Relaxed structures from a DFT study of a free-standing (110) film of 8 cation layers cut from monoclinic (P21/c) HfO2; with 4 H2O taken up on each face per 38 Å² cell

They can include metastable forms, forms that only their symmetry keeps from distorting, and reference structures, such as a clean host or a free molecule. Many lattices were held, and may come from another functional. Learned potentials proposed many of the starting structures, and made any amorphous part.

A film (16 H, 16 Hf and 40 O atoms), relaxed in r2SCAN+rVV10:
72
Lattice="5.2489 0 0 -0.8223 7.2154 0 0 0 31.6" pbc="T T F"
O 1.775 1.662 7.013
H 4.163 0.351 7.099
H 1.32 2.518 7.133
H 0.349 4.659 7.111
H 1.09 1.009 7.259
H 3.525 5.487 7.726
O 3.942 7.135 7.718
O 0.767 4.281 7.892
H 2.332 4.385 7.869
O 3.341 4.515 7.885
H 2.634 1.917 8.378
H 1.479 6.016 8.694
O 3.172 2.107 9.206
O 1.766 6.604 9.41
O 0.461 1.991 9.514
Hf 4.642 3.765 9.492
Hf 4.525 0.354 9.747
O 4.501 5.75 10.083
O 1.123 4.107 10.666
Hf 1.913 2.241 11.019
O 3.715 3.358 11.321
Hf 1.016 6.034 11.294
O 3.265 0.509 11.477
O 0.645 0.553 11.521
O -0.299 5.478 12.937
O 2.329 5.568 12.88
O 1.847 2.721 13.011
Hf 4.551 0.052 13.148
Hf 3.648 3.83 13.311
O 4.478 2.011 13.704
O 1.083 0.321 14.303
Hf 1.101 5.703 14.664
Hf 1.027 2.292 14.849
O 2.888 6.847 14.968
O 2.433 3.993 15.113
O -0.196 4.061 15.058
O 2.32 1.839 16.487
O 4.949 1.771 16.542
O 1.043 6.2 16.632
Hf 3.726 3.54 16.751
Hf 3.652 0.128 16.936
O 3.67 5.51 17.296
O 0.275 3.82 17.896
Hf 1.105 2.001 18.289
Hf 0.203 5.779 18.452
O 2.906 3.11 18.588
O 2.424 0.263 18.72
O 5.052 0.353 18.663
O 1.488 5.322 20.122
O 4.109 5.278 20.078
O 1.038 2.473 20.278
Hf 2.915 7.012 20.306
Hf 2.841 3.59 20.581
O 3.63 1.724 20.934
O 0.253 0.081 21.516
Hf 0.229 5.477 21.852
Hf 0.111 2.066 22.107
O 4.292 3.84 22.086
O 2.165 6.442 22.19
O 1.582 3.724 22.393
H 2.452 7.03 22.906
H 2.12 3.914 23.221
O 1.413 1.316 23.714
H 2.421 1.446 23.73
O 3.986 1.549 23.707
H 1.229 0.344 23.873
O -0.011 5.911 23.882
H 3.663 4.825 24.34
H 4.404 1.173 24.489
H 3.432 3.316 24.469
H 0.589 5.48 24.501
O 2.977 4.171 24.587

A film (16 H, 16 Hf and 40 O atoms), relaxed in r2SCAN+rVV10:
72
Lattice="5.2489 0 0 -0.8223 7.2154 0 0 0 32.5" pbc="T T F"
O 1.767 1.662 7.009
H 4.152 0.351 7.098
H 1.312 2.518 7.13
H 0.341 4.66 7.11
H 1.081 1.009 7.255
H 3.517 5.488 7.723
O 3.932 7.136 7.715
O 0.759 4.283 7.89
H 2.326 4.386 7.865
O 3.334 4.515 7.88
H 2.625 1.917 8.376
H 1.471 6.014 8.693
O 3.163 2.107 9.204
O 1.757 6.603 9.409
O 0.453 1.991 9.512
Hf 4.634 3.766 9.49
Hf 4.516 0.354 9.746
O 4.492 5.75 10.081
O 1.114 4.107 10.665
Hf 1.904 2.241 11.018
O 3.706 3.359 11.319
Hf 1.007 6.034 11.293
O 3.256 0.509 11.475
O 0.636 0.553 11.52
O -0.307 5.478 12.936
O 2.32 5.569 12.878
O 1.838 2.721 13.01
Hf 4.541 0.053 13.147
Hf 3.639 3.83 13.309
O 4.469 2.012 13.702
O 1.074 0.322 14.303
Hf 1.092 5.703 14.662
Hf 1.018 2.293 14.849
O 2.879 6.846 14.967
O 2.423 3.993 15.112
O -0.206 4.061 15.057
O 2.309 1.839 16.488
O 4.939 1.773 16.54
O 1.035 6.2 16.631
Hf 3.716 3.54 16.75
Hf 3.642 0.13 16.935
O 3.659 5.51 17.299
O 0.265 3.821 17.894
Hf 1.095 2.003 18.293
Hf 0.196 5.78 18.449
O 2.897 3.11 18.588
O 2.416 0.265 18.72
O 5.043 0.352 18.658
O 1.484 5.319 20.116
O 4.105 5.271 20.083
O 1.026 2.485 20.283
Hf 2.906 7.01 20.304
Hf 2.841 3.589 20.58
O 3.629 1.73 20.923
O 0.256 0.086 21.485
Hf 0.221 5.482 21.845
Hf 0.092 2.061 22.113
O 4.282 3.85 22.122
O 2.142 6.459 22.183
O 1.593 3.71 22.387
H 2.459 7.055 22.892
H 2.118 3.921 23.19
O 3.95 1.386 23.62
O 1.392 1.352 23.743
H 2.413 1.455 23.709
H 1.213 0.381 23.903
O 0.117 5.906 23.897
H 4.53 5.613 24.292
H 4.338 1.215 24.482
H 1.6 5.311 24.581
O 2.488 4.895 24.739
H 2.365 4.309 25.491

A film (16 H, 16 Hf and 40 O atoms), relaxed in r2SCAN+rVV10:
72
Lattice="5.2489 0 0 -0.8223 7.2154 0 0 0 32.4" pbc="T T F"
O 1.771 1.664 7.006
H 4.16 0.351 7.095
H 1.317 2.519 7.125
H 0.346 4.665 7.109
H 1.086 1.01 7.253
H 3.521 5.49 7.725
O 3.938 7.137 7.715
O 0.763 4.287 7.89
H 2.328 4.388 7.867
O 3.336 4.518 7.884
H 2.63 1.92 8.375
H 1.475 6.018 8.69
O 3.168 2.109 9.203
O 1.762 6.607 9.406
O 0.457 1.995 9.509
Hf 4.638 3.769 9.488
Hf 4.521 0.357 9.744
O 4.497 5.753 10.08
O 1.119 4.11 10.662
Hf 1.908 2.244 11.015
O 3.71 3.362 11.317
Hf 1.012 6.037 11.29
O 3.261 0.512 11.473
O 0.641 0.556 11.518
O -0.303 5.482 12.934
O 2.324 5.572 12.877
O 1.842 2.725 13.007
Hf 4.546 0.056 13.145
Hf 3.643 3.835 13.307
O 4.474 2.016 13.698
O 1.078 0.325 14.3
Hf 1.096 5.708 14.662
Hf 1.022 2.297 14.845
O 2.882 6.851 14.965
O 2.428 3.998 15.109
O -0.202 4.065 15.055
O 2.314 1.844 16.483
O 4.944 1.776 16.538
O 1.038 6.204 16.631
Hf 3.721 3.545 16.748
Hf 3.646 0.133 16.934
O 3.663 5.514 17.298
O 0.27 3.826 17.892
Hf 1.098 2.006 18.283
Hf 0.199 5.784 18.454
O 2.903 3.111 18.586
O 2.417 0.272 18.718
O 5.043 0.358 18.657
O 1.487 5.328 20.117
O 4.104 5.277 20.083
O 1.027 2.492 20.272
Hf 2.906 7.016 20.303
Hf 2.838 3.6 20.575
O 3.619 1.73 20.937
O 0.253 0.095 21.477
Hf 0.212 5.477 21.866
Hf 0.109 2.059 22.091
O 4.282 3.839 22.107
O 2.148 6.44 22.185
O 1.581 3.711 22.387
H 2.442 6.969 22.939
H 2.102 3.898 23.207
O 1.392 1.294 23.732
H 2.393 1.408 23.728
O 3.994 1.566 23.728
H 1.195 0.315 23.896
O 0.037 5.94 23.857
H 4.576 5.481 24.325
H 3.52 3.145 24.385
H 4.43 1.132 24.467
O 3.091 3.999 24.643
H 2.528 3.794 25.394
